Relaxed structures from a DFT study of an O vacancy near the interface of Al2O3 on Al0.25Ga0.75N(0001)

They can include metastable forms and reference structures, such as a clean host or a free molecule. Learned potentials proposed many of the starting structures, and made any amorphous part.

A periodic cell (Al71Ga56H4N75O78, charge -2), relaxed in r2SCAN:
284
Lattice="11.4785 0 0 -0.4415 11.47 0 -0.3357 -0.4538 23.5157" pbc="T T T"
N 3.479 0.891 0.028
N 5.583 3.16 0.065
N 2.534 4.007 0.121
N 10.948 4.795 0.111
N 7.868 5.476 0.123
N 0.802 10.108 0.081
N 0.349 1.69 0.202
N 8.712 2.39 0.157
N 4.724 6.288 0.16
N 6.925 8.616 0.234
N 6.526 0.168 0.326
N 1.739 7.087 0.272
N 10.048 7.847 0.318
N 3.938 9.345 0.268
N 9.111 10.922 0.336
Al 5.169 1.457 0.732
Ga 2.175 2.194 0.713
Ga 10.459 3.016 0.729
Ga 7.351 3.714 0.683
Ga 4.338 4.482 0.728
Ga 6.547 6.772 0.68
Ga 1.217 5.261 0.782
Ga 9.582 6.008 0.797
Al 3.503 7.561 0.799
Ga 0.349 8.354 0.827
Ga 2.555 10.629 0.771
Ga 10.944 11.343 0.798
Al 8.277 0.713 0.874
Ga 8.668 9.085 0.883
Al 5.67 9.838 0.852
N 5.163 1.39 2.687
N 2.148 2.173 2.703
N 10.509 2.972 2.703
N 7.395 3.722 2.703
N 4.314 4.493 2.718
N 6.521 6.798 2.719
N 3.399 7.558 2.713
N 2.546 10.674 2.738
N 8.234 0.682 2.765
N 1.236 5.306 2.753
N 9.617 6.018 2.774
N 0.398 8.31 2.794
N 8.73 9.092 2.823
N 5.652 9.898 2.755
N 10.943 11.377 2.756
Al 6.496 0.183 3.337
Al 3.436 0.936 3.335
Ga 0.359 1.704 3.343
Ga 8.731 2.476 3.346
Ga 5.633 3.198 3.305
Ga 2.55 3.984 3.324
Ga 7.825 5.511 3.329
Ga 4.761 6.287 3.321
Ga 3.866 9.36 3.33
Ga 10.947 4.749 3.366
Al 1.686 7.047 3.354
Ga 10.072 7.809 3.367
Ga 6.949 8.57 3.373
Ga 0.801 10.116 3.387
Ga 9.158 10.889 3.381
N 6.518 0.181 5.247
N 3.401 0.899 5.261
N 0.31 1.724 5.315
N 8.783 2.475 5.319
N 5.641 3.215 5.281
N 2.542 3.978 5.294
N 10.927 4.704 5.342
N 7.81 5.545 5.309
N 4.793 6.316 5.304
N 1.665 7.036 5.267
N 10.035 7.839 5.335
N 3.835 9.386 5.298
N 0.822 10.129 5.346
N 9.169 10.841 5.349
N 6.987 8.563 5.35
Ga 8.282 0.681 5.92
Ga 5.173 1.432 5.897
Ga 2.095 2.195 5.937
Al 10.502 2.959 5.943
Ga 7.413 3.737 5.904
Ga 4.318 4.511 5.878
Ga 1.221 5.256 5.938
Ga 9.602 6.026 5.906
Al 6.529 6.807 5.893
Ga 3.43 7.579 5.902
Ga 0.346 8.326 5.924
Al 8.73 9.085 5.917
Ga 5.632 9.864 5.9
Al 2.549 10.631 5.918
Ga 11.386 -0.08 5.953
N 4.269 4.497 7.83
N 6.532 6.809 7.793
N 8.751 9.097 7.824
N 2.567 10.608 7.826
N -0.059 -0.049 7.92
N 8.282 0.706 7.888
N 5.158 1.446 7.856
N 2.056 2.229 7.926
N 10.497 2.904 7.862
N 7.438 3.7 7.87
N 1.251 5.226 7.926
N 9.616 6.011 7.86
N 3.432 7.623 7.865
N 0.347 8.315 7.883
N 5.583 9.876 7.86
Ga 5.627 3.237 8.435
Ga 4.758 6.3 8.409
Ga 6.959 8.619 8.437
Ga 6.498 0.19 8.501
Ga 3.393 0.923 8.511
Al 0.33 1.69 8.542
Al 8.747 2.449 8.461
Al 2.572 3.971 8.476
Ga 10.906 4.721 8.502
Ga 7.838 5.525 8.463
Ga 1.68 7.054 8.501
Ga 10.056 7.792 8.5
Al 3.856 9.377 8.467
Ga 0.806 10.094 8.529
Ga 9.192 10.883 8.495
N 8.775 2.466 10.35
N 4.767 6.28 10.333
N 5.602 3.271 10.376
N 2.654 3.981 10.391
N 7.809 5.538 10.418
N 6.933 8.701 10.377
N 3.854 9.413 10.367
N 9.211 10.882 10.445
N 6.455 0.204 10.468
N 3.364 0.89 10.488
N 0.301 1.684 10.498
N 10.874 4.697 10.48
N 1.693 7.032 10.478
N 10.059 7.758 10.452
N 0.847 10.044 10.497
Ga 7.403 3.716 10.921
Ga 1.234 5.204 10.89
Ga 5.121 1.516 11.037
Al 4.385 4.564 10.989
Ga 6.501 6.868 10.965
Ga 3.495 7.598 10.981
Ga 8.744 9.105 11.003
Al 5.588 9.908 11.006
Ga 8.277 0.682 11.065
Ga 2.083 2.233 11.076
Al 10.455 2.932 11.052
Ga 0.337 8.256 11.145
Al 2.55 10.594 11.112
Ga -0.063 -0.185 11.184
Ga 9.536 6.01 11.182
H 8.307 0.678 12.598
O 4.749 4.769 12.747
O 1.17 5.002 12.718
O 6.595 7.351 12.729
O 5.316 9.911 12.746
O 7.336 3.365 12.755
O 3.871 7.477 12.785
O 9.065 8.952 12.823
O 4.734 2.033 12.855
O 10.4 2.981 12.875
O 2.579 10.754 12.902
O 1.873 2.44 12.997
O 8.996 6.099 13.012
O 0.235 7.87 13.044
O -0.254 10.727 12.985
Al 5.696 3.391 13.646
Al 8.153 7.641 13.571
Al 0.501 3.589 13.681
Al 5.318 8.297 13.723
Al 8.752 2.852 13.768
Al 3.994 6.029 13.813
Al 0.843 6.376 13.798
Al 4.143 10.742 13.868
Al 3.321 2.181 14.002
Al 10.57 9.182 13.961
Al 1.136 11.147 14.181
O 8.693 1.271 14.616
O -0.362 5.333 14.583
O 2.412 6.165 14.66
O 5.567 0.405 14.824
O 4.162 3.559 14.847
Al 9.332 5.698 14.817
O 6.966 8.561 14.764
O 5.11 6.774 14.919
O 4.246 9.308 14.901
O 3.124 0.659 14.956
O 9.61 7.601 14.977
O 0.448 0.798 15.066
O 6.704 2.909 15.097
O 9.031 3.946 15.07
O 0.733 9.64 15.106
O 9.47 10.197 15.111
Al 10.171 0.448 15.266
O 0.862 3.357 15.406
Al 7.063 1.081 15.463
O 7.518 5.846 15.524
Al 8.008 9.54 15.859
Al 6.508 7.229 16.044
Al 7.496 4.14 16.224
Al -0.119 4.749 16.345
Al 4.54 0.756 16.366
Al 2.364 6.358 16.44
O 7.286 11.012 16.431
Al 0.549 1.945 16.561
Al 4.371 3.875 16.615
Al 4.03 9.028 16.61
O 2.5 8.112 16.715
O 10.303 1.318 16.768
O 9.748 5.69 16.799
O 0.731 6.17 16.845
Al 0.975 9.12 16.772
Al 9.66 7.47 16.925
O 7.994 8.155 16.973
O 6.17 1.332 17.061
O 3.797 2.26 17.074
O 5.303 7.923 17.246
O 5.948 4.407 17.267
O 3.277 5.122 17.292
O 10.783 8.81 17.279
O 3.966 10.681 17.298
O -0.193 3.428 17.568
O 8.504 3.715 17.692
Al 7.175 0.274 17.972
O 1.512 1.333 17.971
Al 9.622 2.397 17.981
O 1.554 9.832 18.335
Al 9.066 5.276 18.598
O 8.499 1.118 18.664
Al 3.243 2.227 18.765
O 9.748 7.119 18.835
Al 5.062 7.583 19.01
Al 10.256 9.216 18.978
Al 1.505 -0.071 19.092
O 5.901 10.686 19.113
O -0.651 10.935 19.147
O 2.106 3.602 19.211
Al 5.902 4.504 19.157
O 3.722 8.765 19.18
O 8.656 10.024 19.22
Al 4.08 10.591 19.231
Al 2.947 5.228 19.31
O 4.67 5.899 19.324
O 3.365 0.53 19.443
O 4.769 3.09 19.44
Al 0.279 3.39 19.371
O 1.708 6.575 19.354
O 10.581 2.06 19.493
O 10.632 4.86 19.516
Al 1.939 8.391 19.522
Al 9.84 0.392 19.599
O 7.532 5.207 19.561
Al -0.163 6.593 19.724
O 6.56 7.956 19.758
Al 7.098 9.569 19.786
O 0.118 8.439 19.902
O 1.534 -0.298 21.017
O 6.662 1.76 21.239
O 0.553 3.577 21.229
O 3.147 5.045 21.183
O 3.939 10.575 21.185
O 9.274 0.502 21.308
O 5.813 4.409 21.271
O 2.002 8.663 21.333
O 3.389 2.196 21.436
Al 5.221 2.717 21.362
O 8.884 3.742 21.463
O -0.541 6.318 21.487
O 4.667 7.678 21.453
O 7.21 9.585 21.536
Al 3.135 0.393 21.556
Al 7.465 5.288 21.572
O 10.059 9.23 21.619
Al 0.429 9.548 21.634
Al 2.266 3.605 21.748
Al 10.529 4.493 21.692
Al 6.607 7.747 21.747
Al 8.284 2.034 21.761
Al 4.723 5.853 21.766
Al 3.619 8.978 21.918
Al 9.542 7.385 21.958
Al 8.717 10.345 22.025
H 0.005 1.21 22.696
H 6.229 -0.291 22.815
H 1.34 6.642 22.766

A periodic cell (Al71Ga56H4N75O78), relaxed in r2SCAN:
284
Lattice="11.4785 0 0 -0.4415 11.47 0 -0.3357 -0.4538 23.5157" pbc="T T T"
N 3.481 0.88 0.015
N 5.57 3.153 0.027
N 2.529 4 0.129
N 10.972 4.798 0.146
N 0.796 10.082 0.063
N 0.357 1.675 0.197
N 8.742 2.371 0.169
N 4.695 6.296 0.207
N 6.919 8.576 0.199
N 3.947 9.33 0.249
N 6.534 0.153 0.319
N 1.734 7.081 0.275
N 10.019 7.828 0.295
N 9.107 10.905 0.324
Al 5.162 1.437 0.729
Ga 2.18 2.175 0.726
Ga 7.347 3.681 0.688
Ga 6.54 6.739 0.739
Ga 10.495 3.005 0.768
Ga 4.321 4.462 0.762
Ga 1.234 5.261 0.828
Ga 9.564 5.993 0.775
Ga 0.328 8.336 0.822
Ga 2.555 10.612 0.756
Ga 10.95 11.325 0.798
Al 8.287 0.693 0.89
Al 3.479 7.582 0.85
Ga 8.666 9.071 0.893
Al 5.663 9.818 0.863
N 5.166 1.381 2.671
N 2.15 2.162 2.701
N 10.515 2.961 2.713
N 7.394 3.712 2.678
N 4.314 4.479 2.721
N 9.599 6 2.741
N 6.524 6.777 2.708
N 3.392 7.555 2.736
N 2.545 10.661 2.72
N 10.942 11.364 2.745
N 8.235 0.671 2.764
N 1.241 5.299 2.772
N 0.385 8.294 2.778
N 8.722 9.081 2.814
N 5.655 9.881 2.75
Al 6.498 0.171 3.342
Al 3.437 0.922 3.336
Ga 5.633 3.182 3.318
Ga 2.547 3.967 3.346
Ga 4.752 6.276 3.34
Ga 3.863 9.359 3.349
Ga 0.364 1.686 3.356
Ga 8.733 2.462 3.354
Ga 10.943 4.744 3.375
Ga 7.828 5.491 3.35
Al 1.676 7.044 3.376
Ga 10.063 7.793 3.37
Ga 6.949 8.561 3.39
Ga 0.8 10.102 3.386
Ga 9.161 10.878 3.392
N 6.518 0.17 5.242
N 3.402 0.888 5.253
N 0.311 1.714 5.314
N 8.781 2.468 5.312
N 5.643 3.205 5.276
N 2.543 3.968 5.298
N 10.924 4.699 5.337
N 7.808 5.534 5.305
N 4.794 6.307 5.301
N 1.662 7.03 5.274
N 10.032 7.827 5.326
N 6.986 8.549 5.347
N 3.836 9.38 5.3
N 0.822 10.118 5.337
N 9.169 10.829 5.345
Ga 8.283 0.671 5.924
Ga 5.173 1.42 5.902
Ga 2.096 2.183 5.945
Al 10.503 2.951 5.945
Ga 7.414 3.724 5.915
Ga 4.319 4.5 5.887
Ga 1.22 5.249 5.946
Ga 9.603 6.017 5.917
Al 6.528 6.796 5.904
Ga 3.428 7.573 5.912
Ga 0.342 8.319 5.933
Al 8.731 9.075 5.923
Ga 5.632 9.857 5.91
Al 2.547 10.624 5.923
Ga 11.387 -0.091 5.959
N 4.271 4.489 7.829
N 6.534 6.8 7.793
N 8.753 9.09 7.822
N 2.566 10.601 7.824
N -0.058 -0.057 7.918
N 8.285 0.699 7.884
N 5.159 1.439 7.853
N 2.058 2.222 7.924
N 10.498 2.898 7.858
N 7.44 3.692 7.87
N 1.251 5.219 7.924
N 9.617 6.005 7.861
N 3.433 7.617 7.866
N 0.346 8.309 7.884
N 5.585 9.868 7.86
Ga 5.629 3.23 8.438
Ga 4.759 6.294 8.411
Ga 6.963 8.611 8.438
Ga 6.502 0.185 8.5
Ga 3.395 0.915 8.511
Al 0.33 1.683 8.541
Al 8.749 2.441 8.464
Al 2.573 3.964 8.477
Ga 10.907 4.713 8.504
Ga 7.84 5.517 8.467
Ga 1.679 7.047 8.504
Ga 10.057 7.786 8.505
Al 3.856 9.372 8.469
Ga 0.808 10.089 8.536
Ga 9.194 10.876 8.497
N 8.778 2.46 10.35
N 4.768 6.276 10.331
N 5.605 3.267 10.376
N 2.655 3.977 10.389
N 7.813 5.531 10.417
N 6.939 8.692 10.374
N 3.855 9.411 10.367
N 9.215 10.878 10.445
N 6.46 0.201 10.463
N 3.368 0.886 10.484
N 0.303 1.678 10.493
N 10.877 4.692 10.478
N 1.694 7.026 10.48
N 10.062 7.753 10.453
N 0.851 10.041 10.503
Ga 7.407 3.709 10.918
Ga 1.236 5.197 10.889
Ga 5.124 1.511 11.03
Al 10.459 2.926 11.047
Al 4.385 4.56 10.984
Ga 6.504 6.859 10.959
Ga 3.496 7.594 10.973
Ga 8.748 9.102 10.999
Al 5.596 9.903 10.988
Ga 8.28 0.677 11.066
Ga 2.084 2.227 11.066
Ga 0.34 8.253 11.143
Al 2.553 10.596 11.116
Ga -0.06 -0.187 11.185
Ga 9.541 6.004 11.175
H 8.309 0.676 12.6
O 4.749 4.768 12.743
O 1.164 4.994 12.72
O 6.601 7.335 12.726
O 5.342 9.9 12.73
O 7.341 3.365 12.755
O 3.878 7.477 12.777
O 9.07 8.957 12.823
O 4.735 2.03 12.85
O 10.408 2.978 12.874
O 2.595 10.783 12.913
O 1.869 2.427 12.988
O 9.005 6.101 13.01
O 0.235 7.877 13.048
O -0.242 10.729 12.991
Al 5.694 3.394 13.625
Al 8.16 7.641 13.556
Al 0.514 3.57 13.673
Al 5.326 8.286 13.698
Al 8.767 2.856 13.752
Al 3.992 6.029 13.801
Al 0.835 6.375 13.786
Al 4.175 10.727 13.831
Al 10.578 9.193 13.947
Al 3.318 2.176 13.986
Al 1.141 11.162 14.192
O 8.688 1.285 14.622
O -0.365 5.345 14.595
O 2.408 6.175 14.648
O 5.546 0.402 14.813
O 4.141 3.558 14.835
Al 9.335 5.702 14.803
O 6.967 8.557 14.753
O 5.102 6.77 14.923
O 4.252 9.303 14.871
O 3.094 0.703 15
O 9.602 7.599 14.988
O 0.434 0.806 15.065
O 6.679 2.921 15.094
O 9.027 3.949 15.067
O 0.75 9.654 15.127
O 9.478 10.194 15.116
Al 10.163 0.448 15.263
Al 7.043 1.093 15.433
O 0.865 3.357 15.406
O 7.522 5.851 15.531
Al 8.006 9.541 15.839
Al 6.51 7.236 16.017
Al 7.498 4.142 16.192
Al -0.114 4.749 16.337
Al 4.512 0.762 16.35
Al 2.357 6.364 16.416
O 7.273 11.011 16.404
Al 0.549 1.934 16.555
Al 4.348 3.88 16.578
Al 4.035 9.033 16.564
O 2.518 8.11 16.737
O 10.299 1.284 16.788
O 9.747 5.696 16.827
Al 0.988 9.117 16.78
O 0.737 6.161 16.86
Al 9.647 7.477 16.911
O 6.153 1.34 17.037
O 7.987 8.172 16.979
O 3.821 2.281 17.121
O 5.927 4.43 17.242
O 5.316 7.952 17.235
O 3.259 5.122 17.283
O 10.804 8.781 17.31
O 3.952 10.671 17.296
O -0.212 3.411 17.551
O 8.482 3.721 17.689
Al 7.166 0.285 17.924
O 1.52 1.331 17.988
Al 9.607 2.397 17.958
O 1.577 9.819 18.363
Al 9.082 5.257 18.587
O 8.468 1.126 18.665
Al 3.238 2.234 18.787
O 9.699 7.13 18.875
Al 5.083 7.588 18.969
Al 10.26 9.211 18.989
Al 1.511 -0.079 19.101
Al 5.859 4.545 19.06
O 5.892 10.72 19.093
O 2.1 3.604 19.2
Al 2.899 5.244 19.236
O 8.662 10.037 19.206
Al 4.071 10.583 19.209
O -0.641 10.927 19.158
Al 0.267 3.383 19.344
O 4.631 5.923 19.287
O 1.673 6.583 19.35
O 3.754 8.744 19.268
Al 9.839 0.388 19.549
O 3.388 0.54 19.473
O 10.561 2.06 19.482
O 4.792 3.155 19.538
O 10.664 4.872 19.473
Al 1.947 8.38 19.528
O 7.52 5.06 19.658
Al -0.199 6.6 19.712
Al 7.091 9.605 19.732
O 6.558 7.976 19.79
O 0.121 8.44 19.947
O 1.565 -0.336 21.017
O 0.553 3.556 21.22
O 2.996 5.08 21.174
O 3.985 10.565 21.193
O 9.273 0.512 21.281
O 6.902 2.578 21.282
O 2.058 8.61 21.343
O 3.387 2.219 21.444
Al 5.156 2.922 21.436
O 5.656 4.716 21.423
O 9.104 3.7 21.48
Al 7.47 4.534 21.477
O 10.754 6.327 21.462
O 7.156 9.743 21.496
Al 3.158 0.383 21.552
O 4.851 7.592 21.576
O 10.033 9.24 21.602
Al 0.451 9.513 21.627
Al 8.476 2.039 21.81
Al 2.229 3.582 21.764
Al 10.64 4.521 21.761
Al 6.757 7.948 21.754
Al 4.414 5.881 21.855
Al 3.692 8.941 21.895
Al 9.439 7.47 21.954
Al 8.72 10.369 22.019
H 0.024 1.202 22.691
H 6.233 -0.372 22.812
H 1.368 6.64 22.769
N 7.508 4.993 23.497

A periodic cell (Al71Ga56H4N75O78, charge -1, net moment 1 μB), relaxed in r2SCAN:
284
Lattice="11.4785 0 0 -0.4415 11.47 0 -0.3357 -0.4538 23.5157" pbc="T T T"
N 3.489 0.888 0.022
N 5.582 3.166 0.056
N 2.532 4.004 0.12
N 10.944 4.797 0.109
N 7.854 5.495 0.092
N 0.812 10.102 0.08
N 0.354 1.687 0.199
N 8.716 2.399 0.152
N 4.727 6.291 0.168
N 6.932 8.593 0.21
N 6.534 0.164 0.321
N 1.74 7.082 0.267
N 10.045 7.849 0.313
N 3.951 9.334 0.253
N 9.111 10.926 0.335
Al 5.175 1.454 0.731
Ga 2.181 2.185 0.717
Ga 10.467 3.012 0.738
Ga 7.35 3.718 0.688
Ga 4.333 4.473 0.742
Ga 6.543 6.773 0.746
Ga 1.217 5.257 0.788
Ga 9.58 6.013 0.8
Al 3.5 7.568 0.815
Ga 0.353 8.351 0.83
Al 5.676 9.832 0.846
Ga 2.571 10.623 0.764
Ga 10.952 11.34 0.8
Al 8.28 0.719 0.878
Ga 8.671 9.09 0.888
N 5.168 1.391 2.68
N 2.152 2.17 2.7
N 10.513 2.971 2.702
N 7.397 3.725 2.696
N 4.315 4.493 2.718
N 6.521 6.796 2.731
N 3.4 7.557 2.717
N 5.66 9.893 2.745
N 2.554 10.67 2.73
N 8.237 0.685 2.763
N 1.237 5.305 2.751
N 9.614 6.017 2.765
N 0.397 8.307 2.787
N 8.729 9.092 2.819
N 10.947 11.374 2.752
Al 6.5 0.182 3.337
Al 3.441 0.933 3.335
Ga 0.363 1.701 3.346
Ga 5.635 3.195 3.311
Ga 2.549 3.979 3.33
Ga 7.83 5.506 3.345
Ga 4.755 6.284 3.338
Ga 3.872 9.36 3.335
Ga 8.734 2.476 3.35
Ga 10.949 4.748 3.37
Al 1.685 7.046 3.36
Ga 10.073 7.809 3.372
Ga 6.953 8.576 3.389
Ga 0.807 10.114 3.387
Ga 9.162 10.891 3.385
N 6.521 0.178 5.243
N 3.404 0.897 5.257
N 0.313 1.723 5.313
N 8.785 2.476 5.316
N 5.644 3.214 5.279
N 2.544 3.977 5.292
N 10.929 4.705 5.339
N 7.812 5.544 5.311
N 4.795 6.314 5.307
N 1.667 7.035 5.267
N 10.037 7.838 5.333
N 3.84 9.385 5.296
N 0.826 10.127 5.342
N 9.172 10.839 5.347
N 6.99 8.561 5.353
Ga 8.286 0.68 5.922
Ga 5.176 1.43 5.898
Ga 2.098 2.193 5.939
Al 10.505 2.958 5.945
Ga 7.416 3.734 5.911
Ga 4.32 4.508 5.883
Ga 1.224 5.255 5.942
Ga 9.607 6.026 5.913
Al 6.531 6.806 5.901
Ga 3.431 7.58 5.908
Ga 0.349 8.326 5.928
Al 8.735 9.085 5.923
Ga 5.634 9.865 5.907
Al 2.552 10.63 5.919
Ga 11.39 -0.082 5.954
N 4.272 4.495 7.831
N 6.536 6.807 7.795
N 8.755 9.097 7.825
N 2.57 10.606 7.825
N -0.055 -0.051 7.919
N 8.287 0.705 7.887
N 5.162 1.445 7.854
N 2.06 2.228 7.924
N 10.5 2.904 7.861
N 7.441 3.699 7.871
N 1.254 5.225 7.925
N 9.62 6.011 7.862
N 3.435 7.623 7.866
N 0.35 8.315 7.883
N 5.587 9.875 7.862
Ga 5.631 3.236 8.438
Ga 4.761 6.299 8.411
Ga 6.964 8.618 8.439
Ga 6.503 0.191 8.502
Ga 3.397 0.922 8.511
Al 0.333 1.689 8.542
Al 8.751 2.448 8.463
Al 2.575 3.97 8.477
Ga 10.909 4.72 8.504
Ga 7.842 5.523 8.466
Ga 1.682 7.053 8.503
Ga 10.06 7.792 8.503
Al 3.859 9.377 8.47
Ga 0.81 10.094 8.532
Ga 9.197 10.883 8.497
N 4.77 6.28 10.334
N 8.779 2.466 10.35
N 5.606 3.27 10.377
N 2.657 3.981 10.391
N 7.814 5.536 10.419
N 6.939 8.699 10.377
N 3.857 9.413 10.369
N 9.216 10.882 10.446
N 6.461 0.204 10.467
N 3.369 0.89 10.486
N 0.305 1.683 10.496
N 10.878 4.696 10.48
N 1.696 7.03 10.48
N 10.063 7.758 10.454
N 0.852 10.044 10.5
Ga 7.407 3.714 10.921
Ga 1.238 5.202 10.89
Ga 5.125 1.515 11.035
Al 10.46 2.93 11.05
Al 4.387 4.563 10.988
Ga 6.505 6.865 10.963
Ga 3.498 7.597 10.979
Ga 8.749 9.105 11.003
Al 5.595 9.907 11
Ga 8.281 0.682 11.066
Ga 2.086 2.231 11.072
Ga 0.342 8.256 11.146
Al 2.555 10.596 11.114
Ga -0.059 -0.185 11.185
Ga 9.541 6.009 11.18
H 8.313 0.68 12.6
O 4.751 4.768 12.746
O 1.172 4.998 12.72
O 6.6 7.343 12.729
O 5.331 9.905 12.74
O 7.339 3.364 12.756
O 3.875 7.476 12.784
O 9.069 8.954 12.824
O 4.735 2.031 12.855
O 10.407 2.979 12.875
O 2.589 10.768 12.909
O 1.873 2.434 12.994
O 9.003 6.101 13.012
O 0.238 7.873 13.047
O -0.245 10.726 12.989
Al 5.696 3.392 13.637
Al 8.158 7.641 13.565
Al 0.51 3.58 13.677
Al 5.324 8.291 13.712
Al 8.762 2.851 13.759
Al 3.995 6.028 13.81
Al 0.843 6.376 13.793
Al 4.161 10.734 13.852
Al 3.32 2.178 13.997
Al 10.575 9.186 13.956
Al 1.141 11.153 14.188
O 8.691 1.277 14.621
O -0.36 5.338 14.588
O 2.412 6.168 14.659
O 5.557 0.402 14.822
O 4.15 3.561 14.843
Al 9.336 5.699 14.81
O 6.968 8.559 14.761
O 5.107 6.772 14.924
O 4.251 9.303 14.889
O 3.111 0.679 14.98
O 9.61 7.601 14.984
O 0.444 0.801 15.065
O 6.689 2.913 15.098
O 9.028 3.947 15.066
O 0.746 9.646 15.118
O 9.476 10.196 15.115
Al 10.169 0.449 15.265
O 0.866 3.357 15.407
Al 7.053 1.085 15.454
O 7.522 5.849 15.527
Al 8.008 9.542 15.851
Al 6.512 7.232 16.034
Al 7.496 4.141 16.204
Al -0.114 4.749 16.34
Al 4.525 0.754 16.363
Al 2.362 6.359 16.433
O 7.28 11.012 16.42
Al 0.553 1.94 16.559
Al 4.359 3.875 16.599
Al 4.037 9.026 16.589
O 2.512 8.109 16.731
O 10.306 1.307 16.774
O 9.75 5.691 16.806
Al 0.986 9.118 16.777
O 0.735 6.165 16.856
Al 9.657 7.474 16.92
O 7.993 8.164 16.976
O 6.159 1.333 17.055
O 3.807 2.269 17.099
O 5.311 7.93 17.247
O 5.936 4.423 17.251
O 3.269 5.122 17.299
O 10.796 8.799 17.295
O 3.958 10.669 17.3
O -0.2 3.424 17.562
O 8.489 3.716 17.688
Al 7.169 0.277 17.956
O 1.517 1.333 17.981
Al 9.612 2.396 17.968
O 1.563 9.82 18.356
Al 9.066 5.269 18.579
O 8.491 1.116 18.657
Al 3.251 2.233 18.783
O 9.724 7.114 18.844
Al 5.081 7.582 18.998
Al 10.27 9.231 18.98
Al 1.518 -0.072 19.098
Al 5.887 4.526 19.102
O 5.902 10.683 19.096
O 2.099 3.596 19.215
O 3.738 8.743 19.233
O 8.669 10.03 19.224
Al 4.082 10.579 19.226
O -0.64 10.945 19.157
Al 2.924 5.228 19.275
O 4.653 5.909 19.329
Al 0.271 3.385 19.356
O 1.681 6.568 19.362
O 3.386 0.532 19.454
O 10.561 2.071 19.493
O 4.772 3.139 19.48
O 10.627 4.853 19.51
Al 1.939 8.377 19.529
Al 9.84 0.398 19.587
O 7.521 5.178 19.582
Al -0.194 6.592 19.717
O 6.572 7.958 19.78
Al 7.104 9.584 19.768
O 0.112 8.434 19.93
O 1.562 -0.313 21.018
O 6.674 1.869 21.222
O 0.534 3.566 21.227
O 3.07 5.051 21.179
O 3.964 10.554 21.185
O 9.274 0.529 21.302
O 2.031 8.63 21.341
O 3.387 2.202 21.434
Al 5.209 2.776 21.391
O 5.764 4.524 21.358
O 8.869 3.783 21.475
O 10.796 6.317 21.468
O 4.768 7.61 21.517
O 7.197 9.651 21.523
Al 3.162 0.384 21.554
Al 7.496 5.155 21.556
O 10.072 9.275 21.627
Al 0.457 9.547 21.641
Al 10.539 4.489 21.699
Al 6.725 7.814 21.746
Al 8.293 2.042 21.765
Al 2.239 3.582 21.75
Al 4.565 5.832 21.793
Al 3.666 8.941 21.9
Al 9.522 7.49 21.969
Al 8.719 10.38 22.026
H 0.009 1.208 22.692
H 6.236 -0.304 22.81
H 1.362 6.645 22.761
